Relaxed structures from a DFT study of AsH3 adsorbed on bare bixbyite Y2O3(111)

They can include metastable forms and reference structures, such as a clean host or a free molecule. Learned potentials proposed many of the starting structures, and made any amorphous part.

A slab (AsH3O72Y48), relaxed in r2SCAN+rVV10 with the first 40 atoms held:
124
Lattice="14.9658 0 0 -7.4829 12.9608 0 0 0 25" pbc="T T F"
O -0.028 6.558 5
O -1.793 9.699 5
O 1.81 9.658 5.001
O 3.585 6.307 5.317
O -3.818 6.697 5.316
O 0.222 12.912 5.317
O 9.199 3.11 5.449
O 7.665 6.412 5.45
O 10.955 0.029 5.457
O 5.573 3.434 5.451
O 2.027 3.454 5.459
O 9.457 9.473 5.458
Y 7.277 2.026 5.811
Y 9.565 5.29 5.811
Y 5.596 5.64 5.811
Y -0.003 8.639 5.75
Y -1.866 5.791 5.893
Y 3.393 8.45 5.894
Y -1.538 11.675 5.894
Y 11.103 2.109 6.04
Y 3.754 2.286 6.041
Y 1.62 5.535 6.039
Y 7.582 8.562 6.041
Y -3.504 8.785 6.039
Y 1.873 11.597 6.039
Y 0.318 2.337 6.259
Y -5.621 11.512 6.259
Y 5.294 12.068 6.259
O 1.976 0.774 6.368
O 13.301 1.325 6.368
O 7.161 10.857 6.368
O 5.379 0.816 6.641
O 11.563 4.25 6.64
O 5.496 7.889 6.642
O -0.355 4.382 6.806
O 3.86 10.463 6.805
O -3.515 11.072 6.805
O -1.696 7.598 7.076
O 1.743 7.694 7.076
O -0.058 10.624 7.076
O 7.555 2.281 7.978
O 5.682 5.276 7.978
O 9.209 5.403 7.979
O 10.994 1.897 8.213
O 3.625 2.483 8.214
O 7.819 8.574 8.215
O 0.288 2.111 8.438
O 2.006 5.129 8.356
O -4.048 8.654 8.36
O -5.803 11.65 8.44
O 2.033 12.134 8.358
O 5.503 12.157 8.439
Y 2.133 0.877 8.843
Y 5.577 1.339 8.809
Y 13.133 1.411 8.83
Y 11.01 4.161 8.807
Y 5.849 7.457 8.812
Y 7.171 10.669 8.835
Y -0.003 4.32 9.014
Y 7.481 4.319 9.015
Y -3.745 10.8 9.018
Y 3.738 10.798 9.017
Y 9.108 1.18 9.225
Y 3.95 4.478 9.218
Y 1.827 7.225 9.202
Y 9.383 7.299 9.227
Y -2.14 7.761 9.202
Y 0.306 10.928 9.201
O -0.295 6.526 9.6
O 1.973 9.442 9.597
O -1.686 9.947 9.598
O -2.015 3.509 9.672
O 5.445 9.465 9.678
O -3.441 12.944 9.679
O 7.141 0.062 9.821
O 11.335 6.151 9.823
O 3.963 6.74 9.826
O 5.758 3.236 10.052
O 9.281 3.364 10.056
O 7.407 6.355 10.057
O 13.218 0.945 10.957
O 1.686 1.039 10.968
O 7.535 10.976 10.961
O 0.34 4.249 11.221
O -3.976 10.527 11.231
O 3.619 11.134 11.231
O 9.463 0.747 11.394
O 3.403 4.381 11.375
O 9.582 7.821 11.397
O 1.656 7.313 11.667
O -1.98 7.859 11.674
O 0.315 10.74 11.669
Y -0.319 6.293 11.781
Y 2.183 9.529 11.776
Y -1.869 10.085 11.778
Y 7.376 0.075 11.994
Y -1.632 3.101 11.98
Y 11.206 6.351 11.995
Y 3.845 6.519 12.003
Y 5.603 10 11.996
Y -3.989 12.818 11.996
Y 11.567 0.187 12.139
Y 1.87 2.876 12.15
Y 9.014 9.924 12.142
Y 9.363 2.997 12.222
Y 5.396 3.349 12.22
Y 7.68 6.61 12.224
Y 0.001 0.004 12.283
O 7.295 2.224 12.587
O -2.032 5.178 12.589
O 9.386 5.203 12.588
O 5.757 5.527 12.588
O 4.005 8.604 12.576
O -1.982 12.124 12.578
O 3.817 1.941 12.716
O 11.375 2.33 12.718
O 7.255 8.686 12.72
O -5.698 11.899 13.041
O 5.668 11.942 13.035
O 0.008 2.087 13.052
As 1.101 4.235 14.914
H -0.341 4.678 14.886
H 0.866 3.07 15.831
H 1.506 5.198 16.018

A slab (AsH3O72Y48), relaxed in r2SCAN+rVV10 with the first 40 atoms held:
124
Lattice="14.9658 0 0 -7.4829 12.9608 0 0 0 25" pbc="T T F"
O -0.028 6.558 5
O -1.793 9.699 5
O 1.81 9.658 5.001
O 3.585 6.307 5.317
O -3.818 6.697 5.316
O 0.222 12.912 5.317
O 9.199 3.11 5.449
O 7.665 6.412 5.45
O 10.955 0.029 5.457
O 5.573 3.434 5.451
O 2.027 3.454 5.459
O 9.457 9.473 5.458
Y 7.277 2.026 5.811
Y 9.565 5.29 5.811
Y 5.596 5.64 5.811
Y -0.003 8.639 5.75
Y -1.866 5.791 5.893
Y 3.393 8.45 5.894
Y -1.538 11.675 5.894
Y 11.103 2.109 6.04
Y 3.754 2.286 6.041
Y 1.62 5.535 6.039
Y 7.582 8.562 6.041
Y -3.504 8.785 6.039
Y 1.873 11.597 6.039
Y 0.318 2.337 6.259
Y -5.621 11.512 6.259
Y 5.294 12.068 6.259
O 1.976 0.774 6.368
O 13.301 1.325 6.368
O 7.161 10.857 6.368
O 5.379 0.816 6.641
O 11.563 4.25 6.64
O 5.496 7.889 6.642
O -0.355 4.382 6.806
O 3.86 10.463 6.805
O -3.515 11.072 6.805
O -1.696 7.598 7.076
O 1.743 7.694 7.076
O -0.058 10.624 7.076
O 7.554 2.279 7.979
O 5.678 5.273 7.978
O 9.207 5.397 7.977
O 10.995 1.898 8.215
O 3.625 2.485 8.214
O 7.817 8.575 8.213
O 0.29 2.11 8.438
O 2.007 5.128 8.358
O -4.048 8.654 8.356
O -5.803 11.65 8.438
O 2.031 12.134 8.36
O 5.504 12.156 8.44
Y 2.135 0.875 8.831
Y 5.578 1.34 8.808
Y 13.133 1.412 8.835
Y 11.012 4.162 8.812
Y 5.85 7.457 8.809
Y 7.172 10.669 8.84
Y -0.003 4.319 9.017
Y 7.479 4.318 9.015
Y -3.743 10.798 9.015
Y 3.738 10.799 9.018
Y 9.109 1.18 9.228
Y 3.948 4.477 9.225
Y 1.826 7.226 9.201
Y 9.383 7.296 9.218
Y -2.141 7.761 9.203
Y 0.303 10.928 9.204
O -0.293 6.524 9.593
O 1.971 9.442 9.599
O -1.689 9.951 9.6
O -2.012 3.509 9.678
O 5.445 9.463 9.68
O -3.44 12.946 9.675
O 7.139 0.064 9.825
O 11.333 6.153 9.826
O 3.964 6.74 9.821
O 5.752 3.236 10.056
O 9.28 3.364 10.058
O 7.404 6.352 10.052
O 13.217 0.944 10.962
O 1.688 1.036 10.959
O 7.538 10.972 10.967
O 0.346 4.254 11.23
O -3.978 10.535 11.223
O 3.618 11.135 11.232
O 9.461 0.747 11.398
O 3.395 4.388 11.394
O 9.571 7.823 11.374
O -1.973 7.861 11.647
O 1.658 7.313 11.669
O 0.309 10.739 11.674
Y -0.324 6.3 11.773
Y 2.181 9.531 11.778
Y -1.879 10.082 11.786
Y 7.375 0.074 11.997
Y -1.629 3.106 11.997
Y 11.204 6.372 12.004
Y 3.856 6.53 11.994
Y 5.607 10.001 11.998
Y -3.983 12.818 11.983
Y 11.566 0.188 12.142
Y 1.858 2.846 12.139
Y 9.028 9.907 12.145
Y 9.363 3.001 12.225
Y 5.394 3.349 12.223
Y 7.681 6.61 12.218
Y 7.48 12.957 12.284
O 7.293 2.226 12.588
O -2.038 5.189 12.578
O 9.387 5.211 12.589
O 5.76 5.527 12.585
O 4.005 8.61 12.578
O -1.987 12.124 12.59
O 3.811 1.94 12.715
O 11.373 2.331 12.719
O 7.256 8.683 12.724
O 0.021 2.078 13.034
O -5.686 11.902 13.049
O 5.667 11.941 13.038
H -3.122 8.805 14.031
H -4.55 10.473 14.368
H 9.769 8.372 14.51
As -4.095 9.225 15.141

A slab (AsH3O72Y48), relaxed in r2SCAN+rVV10 with the first 40 atoms held:
124
Lattice="14.9658 0 0 -7.4829 12.9608 0 0 0 25" pbc="T T F"
O -0.028 6.558 5
O -1.793 9.699 5
O 1.81 9.658 5.001
O 3.585 6.307 5.317
O -3.818 6.697 5.316
O 0.222 12.912 5.317
O 9.199 3.11 5.449
O 7.665 6.412 5.45
O 10.955 0.029 5.457
O 5.573 3.434 5.451
O 2.027 3.454 5.459
O 9.457 9.473 5.458
Y 7.277 2.026 5.811
Y 9.565 5.29 5.811
Y 5.596 5.64 5.811
Y -0.003 8.639 5.75
Y -1.866 5.791 5.893
Y 3.393 8.45 5.894
Y -1.538 11.675 5.894
Y 11.103 2.109 6.04
Y 3.754 2.286 6.041
Y 1.62 5.535 6.039
Y 7.582 8.562 6.041
Y -3.504 8.785 6.039
Y 1.873 11.597 6.039
Y 0.318 2.337 6.259
Y -5.621 11.512 6.259
Y 5.294 12.068 6.259
O 1.976 0.774 6.368
O 13.301 1.325 6.368
O 7.161 10.857 6.368
O 5.379 0.816 6.641
O 11.563 4.25 6.64
O 5.496 7.889 6.642
O -0.355 4.382 6.806
O 3.86 10.463 6.805
O -3.515 11.072 6.805
O -1.696 7.598 7.076
O 1.743 7.694 7.076
O -0.058 10.624 7.076
O 7.553 2.282 7.978
O 5.68 5.274 7.978
O 9.207 5.403 7.978
O 10.993 1.897 8.212
O 3.625 2.484 8.215
O 7.82 8.575 8.215
O 0.288 2.109 8.437
O 2.006 5.129 8.356
O -4.043 8.654 8.362
O -5.801 11.649 8.44
O 2.033 12.135 8.358
O 5.504 12.156 8.438
Y 2.133 0.876 8.838
Y 5.576 1.34 8.809
Y 13.134 1.411 8.828
Y 11.009 4.161 8.807
Y 5.851 7.457 8.81
Y 7.171 10.67 8.836
Y -0.008 4.325 9.012
Y 7.479 4.32 9.017
Y -3.742 10.797 9.019
Y 3.738 10.798 9.016
Y 9.108 1.181 9.224
Y 3.947 4.48 9.222
Y 1.823 7.226 9.206
Y 9.386 7.3 9.226
Y -2.13 7.755 9.208
Y 0.306 10.93 9.201
O -0.292 6.522 9.611
O 1.973 9.446 9.593
O -1.684 9.944 9.602
O -2.019 3.505 9.669
O 5.446 9.465 9.68
O -3.442 12.945 9.681
O 7.139 0.064 9.821
O 11.337 6.152 9.822
O 3.967 6.74 9.822
O 5.753 3.238 10.056
O 9.28 3.364 10.056
O 7.408 6.356 10.057
O 13.22 0.944 10.959
O 1.685 1.041 10.965
O 7.534 10.981 10.963
O 0.337 4.235 11.207
O -3.973 10.527 11.233
O 3.621 11.135 11.229
O 9.462 0.748 11.394
O 3.396 4.389 11.389
O 9.583 7.824 11.395
O 1.667 7.322 11.645
O -1.967 7.855 11.688
O 0.316 10.743 11.67
Y -0.299 6.273 11.813
Y 2.182 9.53 11.773
Y -1.865 10.081 11.781
Y 7.376 0.076 11.993
Y -1.633 3.097 11.971
Y 11.211 6.355 11.993
Y 3.849 6.53 11.996
Y 5.603 10.002 11.997
Y -3.985 12.817 11.998
Y 11.565 0.186 12.138
Y 1.861 2.862 12.135
Y 9.015 9.926 12.14
Y 9.363 2.999 12.223
Y 5.394 3.351 12.222
Y 7.683 6.611 12.223
Y -0.001 0.005 12.29
O 7.294 2.227 12.587
O -2.042 5.168 12.58
O 9.388 5.206 12.588
O 5.759 5.528 12.588
O 4.004 8.611 12.582
O -1.981 12.124 12.581
O 3.809 1.946 12.722
O 11.375 2.328 12.718
O 7.256 8.688 12.719
O -5.697 11.901 13.04
O 5.667 11.945 13.038
O 0.018 2.098 13.054
As 0.622 4.81 14.775
H 1.631 3.777 15.234
H -0.561 4.083 15.341
H 0.856 5.689 15.99

A slab (AsH3O72Y48), relaxed in r2SCAN+rVV10 with the first 40 atoms held:
124
Lattice="14.9658 0 0 -7.4829 12.9608 0 0 0 25" pbc="T T F"
O -0.028 6.558 5
O -1.793 9.699 5
O 1.81 9.658 5.001
O 3.585 6.307 5.317
O -3.818 6.697 5.316
O 0.222 12.912 5.317
O 9.199 3.11 5.449
O 7.665 6.412 5.45
O 10.955 0.029 5.457
O 5.573 3.434 5.451
O 2.027 3.454 5.459
O 9.457 9.473 5.458
Y 7.277 2.026 5.811
Y 9.565 5.29 5.811
Y 5.596 5.64 5.811
Y -0.003 8.639 5.75
Y -1.866 5.791 5.893
Y 3.393 8.45 5.894
Y -1.538 11.675 5.894
Y 11.103 2.109 6.04
Y 3.754 2.286 6.041
Y 1.62 5.535 6.039
Y 7.582 8.562 6.041
Y -3.504 8.785 6.039
Y 1.873 11.597 6.039
Y 0.318 2.337 6.259
Y -5.621 11.512 6.259
Y 5.294 12.068 6.259
O 1.976 0.774 6.368
O 13.301 1.325 6.368
O 7.161 10.857 6.368
O 5.379 0.816 6.641
O 11.563 4.25 6.64
O 5.496 7.889 6.642
O -0.355 4.382 6.806
O 3.86 10.463 6.805
O -3.515 11.072 6.805
O -1.696 7.598 7.076
O 1.743 7.694 7.076
O -0.058 10.624 7.076
O 7.553 2.281 7.979
O 5.68 5.272 7.978
O 9.207 5.401 7.979
O 10.994 1.897 8.213
O 3.625 2.483 8.214
O 7.82 8.574 8.214
O 0.29 2.111 8.439
O 2.006 5.127 8.358
O -4.045 8.653 8.36
O -5.802 11.648 8.439
O 2.032 12.136 8.357
O 5.505 12.157 8.438
Y 2.134 0.875 8.835
Y 5.576 1.339 8.809
Y 13.135 1.411 8.829
Y 11.009 4.16 8.807
Y 5.851 7.455 8.81
Y 7.17 10.668 8.834
Y -0.005 4.327 9.018
Y 7.479 4.319 9.017
Y -3.743 10.796 9.019
Y 3.738 10.799 9.016
Y 9.108 1.18 9.225
Y 3.947 4.478 9.224
Y 1.824 7.227 9.206
Y 9.385 7.298 9.225
Y -2.133 7.755 9.204
Y 0.306 10.929 9.2
O -0.293 6.525 9.601
O 1.974 9.448 9.59
O -1.685 9.944 9.601
O -2.016 3.507 9.674
O 5.445 9.463 9.678
O -3.442 12.944 9.68
O 7.139 0.063 9.821
O 11.336 6.15 9.822
O 3.969 6.736 9.821
O 5.752 3.236 10.057
O 9.28 3.364 10.057
O 7.408 6.355 10.056
O 13.216 0.941 10.957
O 1.685 1.039 10.962
O 7.534 10.975 10.961
O 0.339 4.248 11.23
O -3.974 10.525 11.232
O 3.62 11.134 11.229
O 9.461 0.747 11.395
O 3.392 4.385 11.393
O 9.583 7.819 11.395
O 1.67 7.324 11.627
O -1.978 7.856 11.684
O 0.314 10.741 11.669
Y -0.307 6.297 11.811
Y 2.182 9.53 11.772
Y -1.867 10.081 11.78
Y 7.376 0.074 11.994
Y -1.632 3.095 11.974
Y 11.207 6.35 11.992
Y 3.848 6.529 11.994
Y 5.601 9.998 11.996
Y -3.986 12.812 11.997
Y 11.564 0.185 12.139
Y 1.856 2.848 12.138
Y 9.014 9.921 12.14
Y 9.362 2.997 12.223
Y 5.391 3.348 12.223
Y 7.681 6.608 12.223
Y 7.479 12.957 12.287
O 7.292 2.225 12.587
O -2.041 5.167 12.594
O 9.387 5.203 12.59
O 5.757 5.526 12.585
O 4.003 8.608 12.581
O -1.982 12.123 12.58
O 3.806 1.941 12.722
O 11.374 2.328 12.717
O 7.255 8.684 12.718
O 0.014 2.081 13.046
O -5.698 11.897 13.037
O 5.665 11.94 13.037
H -0.159 3.909 14.866
As 0.047 5.403 14.871
H -1.196 5.723 15.655
H 0.963 5.418 16.079

A slab (AsH3O72Y48), relaxed in r2SCAN+rVV10 with the first 40 atoms held:
124
Lattice="14.9658 0 0 -7.4829 12.9608 0 0 0 25" pbc="T T F"
O -0.028 6.558 5
O -1.793 9.699 5
O 1.81 9.658 5.001
O 3.585 6.307 5.317
O -3.818 6.697 5.316
O 0.222 12.912 5.317
O 9.199 3.11 5.449
O 7.665 6.412 5.45
O 10.955 0.029 5.457
O 5.573 3.434 5.451
O 2.027 3.454 5.459
O 9.457 9.473 5.458
Y 7.277 2.026 5.811
Y 9.565 5.29 5.811
Y 5.596 5.64 5.811
Y -0.003 8.639 5.75
Y -1.866 5.791 5.893
Y 3.393 8.45 5.894
Y -1.538 11.675 5.894
Y 11.103 2.109 6.04
Y 3.754 2.286 6.041
Y 1.62 5.535 6.039
Y 7.582 8.562 6.041
Y -3.504 8.785 6.039
Y 1.873 11.597 6.039
Y 0.318 2.337 6.259
Y -5.621 11.512 6.259
Y 5.294 12.068 6.259
O 1.976 0.774 6.368
O 13.301 1.325 6.368
O 7.161 10.857 6.368
O 5.379 0.816 6.641
O 11.563 4.25 6.64
O 5.496 7.889 6.642
O -0.355 4.382 6.806
O 3.86 10.463 6.805
O -3.515 11.072 6.805
O -1.696 7.598 7.076
O 1.743 7.694 7.076
O -0.058 10.624 7.076
O 7.553 2.277 7.973
O 5.673 5.272 7.975
O 9.199 5.382 7.968
O 10.998 1.895 8.209
O 3.625 2.486 8.209
O 7.81 8.58 8.212
O 0.29 2.108 8.441
O 2.006 5.124 8.357
O -4.056 8.661 8.353
O -5.802 11.662 8.435
O 2.033 12.122 8.365
O 5.518 12.15 8.45
Y 2.134 0.878 8.807
Y 5.59 1.345 8.798
Y 13.125 1.413 8.815
Y 11.011 4.175 8.821
Y 5.848 7.458 8.809
Y 7.197 10.667 8.873
Y -0.008 4.326 9.016
Y 7.477 4.314 9.011
Y -3.742 10.787 9.022
Y 3.736 10.795 9.024
Y 9.112 1.175 9.213
Y 3.946 4.479 9.22
Y 1.82 7.226 9.201
Y 9.38 7.283 9.191
Y -2.148 7.763 9.218
Y 0.28 10.915 9.214
O -0.288 6.516 9.582
O 1.965 9.442 9.608
O -1.714 9.964 9.627
O 4.045 0.004 9.664
O -2.014 3.497 9.68
O 5.466 9.472 9.706
O 7.146 0.064 9.814
O 11.314 6.16 9.832
O 3.962 6.741 9.822
O 9.277 3.356 10.045
O 7.387 6.338 10.04
O 5.747 3.232 10.054
O 13.203 0.929 10.951
O 1.683 0.996 10.957
O 7.629 10.964 11.027
O 0.333 4.25 11.234
O -4.034 10.614 11.238
O 3.616 11.128 11.241
O 9.519 7.82 11.312
O 9.474 0.748 11.379
O 3.383 4.375 11.387
O -1.964 7.848 11.557
O 1.656 7.308 11.665
O 0.297 10.734 11.7
Y -0.345 6.316 11.769
Y 2.17 9.526 11.789
Y -1.909 10.08 11.876
Y -3.929 12.854 11.893
Y 7.402 0.071 11.985
Y -1.651 3.125 11.989
Y 3.841 6.524 11.993
Y 5.618 9.981 12.003
Y 11.541 0.182 12.146
Y 1.84 2.842 12.121
Y 11.189 6.432 12.062
Y 14.884 0.015 12.177
Y 9.365 3.011 12.211
Y 5.391 3.341 12.218
Y 7.664 6.578 12.209
Y 9.094 9.75 12.223
O -1.987 12.193 12.513
O 7.298 2.23 12.572
O -2.062 5.194 12.553
O 9.378 5.208 12.552
O 5.744 5.508 12.581
O 4.008 8.603 12.574
O 3.788 1.934 12.71
O 11.371 2.322 12.716
O 7.247 8.651 12.723
O 0.008 2.049 13.009
O 5.675 11.945 13.025
O -5.684 11.942 13.249
As -3.494 8.917 14.198
H -5.596 12.069 14.198
H -3.111 7.465 14.45
H -3.975 9.137 15.608
